Relaxed structures from a DFT study of CH3Br adsorbed on Mo(110)

They can include metastable forms and reference structures, such as a clean host or a free molecule. Learned potentials proposed many of the starting structures, and made any amorphous part.

A slab (BrCH3Mo64), relaxed in rev-vdW-DF2 with the first 32 atoms held:
69
Lattice="10.9074 0 0 -3.6358 10.2836 0 0 0 25" pbc="T T F"
Mo 0 0 6
Mo 2.727 0 6
Mo 5.454 0 6
Mo 8.181 0 6
Mo -0.909 2.571 6
Mo 1.818 2.571 6
Mo 4.545 2.571 6
Mo 7.272 2.571 6
Mo -1.818 5.142 6
Mo 0.909 5.142 6
Mo 3.636 5.142 6
Mo 6.363 5.142 6
Mo -2.727 7.713 6
Mo 0 7.713 6
Mo 2.727 7.713 6
Mo 5.454 7.713 6
Mo 0.909 1.285 8.226
Mo 3.636 1.285 8.226
Mo 6.363 1.285 8.226
Mo 9.089 1.285 8.226
Mo 0 3.856 8.226
Mo 2.727 3.856 8.226
Mo 5.454 3.856 8.226
Mo 8.181 3.856 8.226
Mo -0.909 6.427 8.226
Mo 1.818 6.427 8.226
Mo 4.545 6.427 8.226
Mo 7.272 6.427 8.226
Mo -1.818 8.998 8.226
Mo 0.909 8.998 8.226
Mo 3.636 8.998 8.226
Mo 6.363 8.998 8.226
Mo 0.006 -0.001 10.475
Mo 2.716 -0.001 10.476
Mo 8.177 0.001 10.454
Mo -0.902 2.567 10.464
Mo 1.816 2.584 10.454
Mo 4.545 2.571 10.466
Mo 7.274 2.57 10.461
Mo -1.816 5.141 10.461
Mo 0.907 5.143 10.461
Mo 3.636 5.141 10.465
Mo 6.362 5.143 10.466
Mo -0.006 7.714 10.461
Mo 2.725 7.713 10.46
Mo 5.45 7.712 10.461
Mo 8.179 7.704 10.462
Mo 1.823 10.281 10.451
Mo 3.67 1.303 12.558
Mo 6.378 1.28 12.604
Mo 9.065 1.282 12.605
Mo 0.011 3.842 12.603
Mo 2.721 3.87 12.602
Mo 5.454 3.863 12.605
Mo 8.179 3.857 12.598
Mo -0.917 6.438 12.605
Mo 1.819 6.425 12.598
Mo 4.544 6.423 12.604
Mo 7.276 6.414 12.605
Mo 0.926 9.003 12.603
Mo 3.623 8.999 12.606
Mo 6.321 8.978 12.567
Mo 0.862 1.309 12.655
Mo -1.76 8.965 12.653
Br -2.525 10.213 14.931
H 3.591 0.368 15.474
C 2.716 0.486 16.124
H 2.513 1.524 16.399
H -0.933 10.075 16.968

A slab (BrCH3Mo64), relaxed in rev-vdW-DF2 with the first 32 atoms held:
69
Lattice="10.9074 0 0 -3.6358 10.2836 0 0 0 25" pbc="T T F"
Mo 0 0 6
Mo 2.727 0 6
Mo 5.454 0 6
Mo 8.181 0 6
Mo -0.909 2.571 6
Mo 1.818 2.571 6
Mo 4.545 2.571 6
Mo 7.272 2.571 6
Mo -1.818 5.142 6
Mo 0.909 5.142 6
Mo 3.636 5.142 6
Mo 6.363 5.142 6
Mo -2.727 7.713 6
Mo 0 7.713 6
Mo 2.727 7.713 6
Mo 5.454 7.713 6
Mo 0.909 1.285 8.226
Mo 3.636 1.285 8.226
Mo 6.363 1.285 8.226
Mo 9.089 1.285 8.226
Mo 0 3.856 8.226
Mo 2.727 3.856 8.226
Mo 5.454 3.856 8.226
Mo 8.181 3.856 8.226
Mo -0.909 6.427 8.226
Mo 1.818 6.427 8.226
Mo 4.545 6.427 8.226
Mo 7.272 6.427 8.226
Mo -1.818 8.998 8.226
Mo 0.909 8.998 8.226
Mo 3.636 8.998 8.226
Mo 6.363 8.998 8.226
Mo 5.448 0.001 10.461
Mo 8.179 0 10.46
Mo 1.824 2.57 10.475
Mo 4.534 2.57 10.476
Mo 7.276 2.568 10.451
Mo 9.995 2.572 10.454
Mo -1.816 5.141 10.461
Mo 0.916 5.137 10.464
Mo 6.363 5.141 10.466
Mo 3.634 5.155 10.454
Mo -2.727 7.714 10.466
Mo 0.002 7.711 10.461
Mo 2.725 7.714 10.461
Mo 5.453 7.711 10.465
Mo -0.91 10.275 10.462
Mo 7.268 10.282 10.461
Mo 0.868 1.265 12.567
Mo 6.38 1.29 12.603
Mo 9.076 1.286 12.606
Mo -0.025 3.853 12.605
Mo 5.487 3.874 12.559
Mo 8.196 3.851 12.604
Mo -0.91 6.428 12.599
Mo 1.829 6.413 12.603
Mo 4.539 6.441 12.602
Mo 7.272 6.434 12.605
Mo -1.813 8.984 12.605
Mo 0.901 9.008 12.605
Mo 3.637 8.995 12.598
Mo 6.362 8.993 12.604
Mo 3.694 1.252 12.653
Mo 2.68 3.879 12.655
Br 2.924 2.492 14.93
H 5.397 2.967 15.471
C 4.527 3.029 16.134
H 4.301 4.046 16.465
H 4.543 2.291 16.94

A slab (BrCH3Mo64), relaxed in rev-vdW-DF2 with the first 32 atoms held:
69
Lattice="10.9074 0 0 -3.6358 10.2836 0 0 0 25" pbc="T T F"
Mo 0 0 6
Mo 2.727 0 6
Mo 5.454 0 6
Mo 8.181 0 6
Mo -0.909 2.571 6
Mo 1.818 2.571 6
Mo 4.545 2.571 6
Mo 7.272 2.571 6
Mo -1.818 5.142 6
Mo 0.909 5.142 6
Mo 3.636 5.142 6
Mo 6.363 5.142 6
Mo -2.727 7.713 6
Mo 0 7.713 6
Mo 2.727 7.713 6
Mo 5.454 7.713 6
Mo 0.909 1.285 8.226
Mo 3.636 1.285 8.226
Mo 6.363 1.285 8.226
Mo 9.089 1.285 8.226
Mo 0 3.856 8.226
Mo 2.727 3.856 8.226
Mo 5.454 3.856 8.226
Mo 8.181 3.856 8.226
Mo -0.909 6.427 8.226
Mo 1.818 6.427 8.226
Mo 4.545 6.427 8.226
Mo 7.272 6.427 8.226
Mo -1.818 8.998 8.226
Mo 0.909 8.998 8.226
Mo 3.636 8.998 8.226
Mo 6.363 8.998 8.226
Mo 2.728 0.009 10.462
Mo 5.458 0.001 10.461
Mo 8.182 0 10.46
Mo -0.907 2.57 10.461
Mo 1.816 2.572 10.461
Mo 4.545 2.57 10.466
Mo 7.272 2.572 10.465
Mo 0.902 5.146 10.464
Mo 3.634 5.143 10.461
Mo 6.362 5.142 10.466
Mo 9.091 5.129 10.454
Mo -2.716 7.713 10.476
Mo -0.006 7.713 10.475
Mo 2.73 7.712 10.454
Mo 5.449 7.716 10.451
Mo -3.63 10.282 10.461
Mo 0.917 1.275 12.605
Mo 3.631 1.299 12.605
Mo 6.364 1.29 12.603
Mo 9.088 1.288 12.598
Mo 5.453 3.849 12.605
Mo 8.186 3.843 12.602
Mo -0.011 3.87 12.603
Mo 2.728 3.856 12.598
Mo 1.842 6.431 12.605
Mo 4.529 6.433 12.604
Mo 7.238 6.41 12.558
Mo 0.95 9.019 12.567
Mo 3.649 8.997 12.606
Mo 6.346 8.993 12.603
Mo -0.862 6.404 12.655
Mo -1.876 9.031 12.653
Br -1.111 7.787 14.931
H 7.32 7.321 15.466
C 8.191 7.243 16.127
H 8.41 6.22 16.444
H -2.726 7.969 16.944

A slab (BrCH3Mo64), relaxed in rev-vdW-DF2 with the first 32 atoms held:
69
Lattice="10.9074 0 0 -3.6358 10.2836 0 0 0 25" pbc="T T F"
Mo 0 0 6
Mo 2.727 0 6
Mo 5.454 0 6
Mo 8.181 0 6
Mo -0.909 2.571 6
Mo 1.818 2.571 6
Mo 4.545 2.571 6
Mo 7.272 2.571 6
Mo -1.818 5.142 6
Mo 0.909 5.142 6
Mo 3.636 5.142 6
Mo 6.363 5.142 6
Mo -2.727 7.713 6
Mo 0 7.713 6
Mo 2.727 7.713 6
Mo 5.454 7.713 6
Mo 0.909 1.285 8.226
Mo 3.636 1.285 8.226
Mo 6.363 1.285 8.226
Mo 9.089 1.285 8.226
Mo 0 3.856 8.226
Mo 2.727 3.856 8.226
Mo 5.454 3.856 8.226
Mo 8.181 3.856 8.226
Mo -0.909 6.427 8.226
Mo 1.818 6.427 8.226
Mo 4.545 6.427 8.226
Mo 7.272 6.427 8.226
Mo -1.818 8.998 8.226
Mo 0.909 8.998 8.226
Mo 3.636 8.998 8.226
Mo 6.363 8.998 8.226
Mo 5.453 0.001 10.466
Mo 10.905 0.001 10.461
Mo 1.816 2.571 10.46
Mo 4.541 2.57 10.461
Mo 7.271 2.562 10.462
Mo 9.993 2.573 10.461
Mo 0.914 5.139 10.451
Mo 3.632 5.143 10.454
Mo 6.369 5.141 10.475
Mo 9.079 5.141 10.476
Mo -2.728 7.726 10.454
Mo 0 7.712 10.466
Mo 2.729 7.712 10.461
Mo 5.461 7.708 10.464
Mo -0.909 10.282 10.465
Mo 4.547 10.282 10.461
Mo 0.91 1.283 12.598
Mo 3.635 1.281 12.604
Mo 6.367 1.272 12.605
Mo 9.082 1.296 12.605
Mo 5.412 3.836 12.567
Mo 0.017 3.862 12.603
Mo 2.714 3.857 12.605
Mo -0.876 6.445 12.558
Mo 1.833 6.422 12.604
Mo 4.52 6.424 12.605
Mo -1.824 9.012 12.602
Mo 0.909 9.005 12.605
Mo 3.635 8.999 12.598
Mo 6.374 8.985 12.603
Mo 8.239 3.824 12.654
Mo 7.224 6.451 12.655
Br 7.472 5.071 14.931
H -0.963 5.556 15.466
C -1.833 5.623 16.128
H -2.061 6.642 16.451
H 9.091 4.892 16.942
